Relaxed structures: Fm-3m Cu(110) on R3m InSe(0001)

8 cells of Cu(110) on 5 of InSe(0001), with [001] along [10-10]; the film is strained by −0.4% and −2.4% in the plane and +1.6% along its normal. The learned potential PET-MAD placed the film on the substrate, for up to three pairs of terminations. DFT then relaxed up to 6 Å on each side of the interface, with the rest of the substrate held and the rest of the film rigid, and the same atoms of each slab alone.

The interface (Cu80In30Se30), relaxed in r2SCAN+rVV10:
140
Lattice="0 6.9663 0 -10.055 -3.4832 0 0 0 50.4" pbc="T T F"
Se -10.05 -3.477 7.271
Se -8.039 0.006 7.271
Se -4.017 0.006 7.271
Se -6.028 3.489 7.271
Se -2.006 3.489 7.271
In -10.05 -1.155 8.544
In -6.028 -1.155 8.544
In -8.039 2.328 8.544
In -4.017 2.328 8.544
In -2.006 5.812 8.544
In -6.033 -1.161 11.34
In -8.044 2.322 11.34
In -4.022 2.322 11.34
In 0 2.322 11.34
In -2.011 5.805 11.34
Se -8.044 0 12.61
Se -4.022 0 12.61
Se 0 0 12.61
Se -6.033 3.483 12.61
Se -2.011 3.483 12.61
Se -6.033 -1.161 15.714
Se -8.044 2.322 15.714
Se -4.022 2.322 15.714
Se 0 2.322 15.714
Se -2.011 5.805 15.714
In -8.044 -2.322 16.984
In -6.033 1.161 16.984
In -2.011 1.161 16.984
In -4.022 4.644 16.984
In 0 4.644 16.984
In -8.044 -2.322 19.772
In -6.033 1.161 19.772
In -2.011 1.161 19.772
In -4.022 4.644 19.772
In 0 4.644 19.772
Se -6.033 -1.161 21.043
Se -8.044 2.322 21.043
Se -4.022 2.322 21.043
Se 0 2.322 21.043
Se -2.011 5.805 21.043
Se -8.044 -2.322 24.147
Se -6.033 1.161 24.147
Se -2.011 1.161 24.147
Se -4.022 4.644 24.147
Se 0 4.644 24.147
In -8.047 0.003 25.394
In -4.016 -0.001 25.403
In -0.005 0 25.407
In -6.03 3.486 25.394
In -2.01 3.48 25.415
In -8.045 -0.044 28.191
In -3.938 -0.044 28.207
In -5.992 3.438 28.19
In -1.974 3.448 28.232
In -0.036 6.925 28.215
Se -8.029 -2.369 29.49
Se -5.998 1.109 29.479
Se -10.009 1.147 29.597
Se -4.007 4.62 29.57
Se -1.992 1.163 29.659
Cu -8.307 -2.302 31.845
Cu -5.815 1.179 31.841
Cu -8.337 1.186 31.852
Cu -3.282 1.186 31.852
Cu -0.784 1.187 31.858
Cu -5.793 4.671 31.86
Cu -3.3 4.664 31.866
Cu -0.775 4.662 31.869
Cu -9.575 -0.576 33.07
Cu -7.064 -0.557 33.061
Cu -2.036 -0.574 33.072
Cu -4.548 -0.543 33.07
Cu -9.576 2.94 33.07
Cu -7.062 2.921 33.06
Cu -4.552 2.907 33.066
Cu -2.035 2.938 33.081
Cu -8.323 1.183 34.345
Cu -5.804 4.665 34.346
Cu -8.315 -2.302 34.351
Cu -5.811 1.182 34.35
Cu -3.287 1.182 34.353
Cu -0.784 1.181 34.355
Cu -3.3 4.665 34.357
Cu -0.771 4.666 34.358
Cu -9.576 -0.561 35.633
Cu -7.064 -0.559 35.63
Cu -4.551 -0.558 35.633
Cu -2.036 -0.561 35.634
Cu -9.576 2.925 35.633
Cu -7.063 2.924 35.63
Cu -4.55 2.922 35.631
Cu -2.036 2.925 35.637
Cu -8.321 -2.301 36.898
Cu -8.319 1.182 36.895
Cu -5.807 1.182 36.897
Cu -3.296 1.182 36.898
Cu -0.776 1.181 36.899
Cu -5.808 4.665 36.895
Cu -3.291 4.665 36.899
Cu -0.781 4.666 36.9
Cu -9.578 -0.56 38.184
Cu -7.064 -0.56 38.184
Cu -4.55 -0.56 38.184
Cu -2.036 -0.56 38.184
Cu -9.578 2.924 38.184
Cu -7.064 2.924 38.184
Cu -4.55 2.924 38.184
Cu -2.036 2.924 38.184
Cu -8.32 -2.301 39.441
Cu -8.32 1.182 39.441
Cu -5.806 1.182 39.441
Cu -3.293 1.182 39.441
Cu -0.779 1.182 39.441
Cu -5.806 4.665 39.441
Cu -3.293 4.665 39.441
Cu -0.779 4.665 39.441
Cu -9.573 -0.559 40.7
Cu -7.06 -0.559 40.7
Cu -4.546 -0.559 40.7
Cu -2.032 -0.559 40.7
Cu -9.573 2.924 40.7
Cu -7.06 2.924 40.7
Cu -4.546 2.924 40.7
Cu -2.032 2.924 40.7
Cu -8.318 -2.303 42.002
Cu -8.318 1.18 42.002
Cu -5.804 1.18 42.002
Cu -3.29 1.18 42.002
Cu -0.776 1.18 42.002
Cu -5.804 4.663 42.002
Cu -3.29 4.663 42.002
Cu -0.776 4.663 42.002
Cu -9.575 -0.561 43.174
Cu -7.061 -0.561 43.174
Cu -4.547 -0.561 43.174
Cu -2.034 -0.561 43.174
Cu -9.575 2.922 43.174
Cu -7.061 2.922 43.174
Cu -4.547 2.922 43.174
Cu -2.034 2.922 43.174

The strained slab of Fm-3m Cu(110) alone (Cu80), relaxed in r2SCAN+rVV10:
80
Lattice="0 6.9663 0 -10.055 -3.4832 0 0 0 25.6" pbc="T T F"
Cu -8.319 -2.299 7.132
Cu -8.32 1.177 7.132
Cu -5.806 1.177 7.132
Cu -3.292 1.179 7.132
Cu -0.778 1.183 7.132
Cu -5.806 4.667 7.132
Cu -3.292 4.665 7.132
Cu -0.778 4.662 7.132
Cu -9.577 -0.561 8.303
Cu -7.063 -0.561 8.304
Cu -4.548 -0.561 8.303
Cu -2.034 -0.561 8.299
Cu -9.576 2.922 8.297
Cu -7.063 2.922 8.297
Cu -4.55 2.922 8.298
Cu -2.036 2.922 8.3
Cu -8.321 -2.304 9.62
Cu -8.321 1.183 9.62
Cu -5.807 1.182 9.621
Cu -3.294 1.181 9.621
Cu -0.78 1.18 9.62
Cu -5.807 4.662 9.62
Cu -3.293 4.663 9.62
Cu -0.779 4.665 9.621
Cu -9.578 -0.561 10.881
Cu -7.065 -0.561 10.881
Cu -4.552 -0.561 10.882
Cu -2.038 -0.561 10.881
Cu -9.579 2.922 10.882
Cu -7.065 2.922 10.882
Cu -4.551 2.922 10.882
Cu -2.037 2.922 10.882
Cu -8.323 -2.302 12.158
Cu -8.323 1.18 12.158
Cu -5.809 1.18 12.158
Cu -3.295 1.18 12.158
Cu -0.782 1.181 12.158
Cu -5.809 4.664 12.158
Cu -3.295 4.664 12.158
Cu -0.782 4.664 12.158
Cu -9.581 -0.561 13.433
Cu -7.067 -0.561 13.433
Cu -4.553 -0.561 13.433
Cu -2.039 -0.561 13.433
Cu -9.581 2.922 13.433
Cu -7.067 2.922 13.433
Cu -4.553 2.922 13.433
Cu -2.039 2.922 13.433
Cu -8.323 -2.302 14.691
Cu -8.323 1.181 14.691
Cu -5.809 1.181 14.691
Cu -3.296 1.181 14.691
Cu -0.782 1.181 14.691
Cu -5.809 4.664 14.691
Cu -3.296 4.664 14.691
Cu -0.782 4.664 14.691
Cu -9.576 -0.561 15.949
Cu -7.063 -0.561 15.949
Cu -4.549 -0.561 15.949
Cu -2.035 -0.561 15.949
Cu -9.576 2.923 15.949
Cu -7.063 2.923 15.949
Cu -4.549 2.923 15.949
Cu -2.035 2.923 15.949
Cu -8.321 -2.304 17.252
Cu -8.321 1.179 17.252
Cu -5.807 1.179 17.252
Cu -3.293 1.179 17.252
Cu -0.779 1.179 17.252
Cu -5.807 4.662 17.252
Cu -3.293 4.662 17.252
Cu -0.779 4.662 17.252
Cu -9.578 -0.563 18.423
Cu -7.064 -0.563 18.423
Cu -4.55 -0.563 18.423
Cu -2.037 -0.563 18.423
Cu -9.578 2.921 18.423
Cu -7.064 2.92 18.423
Cu -4.55 2.921 18.423
Cu -2.037 2.921 18.423
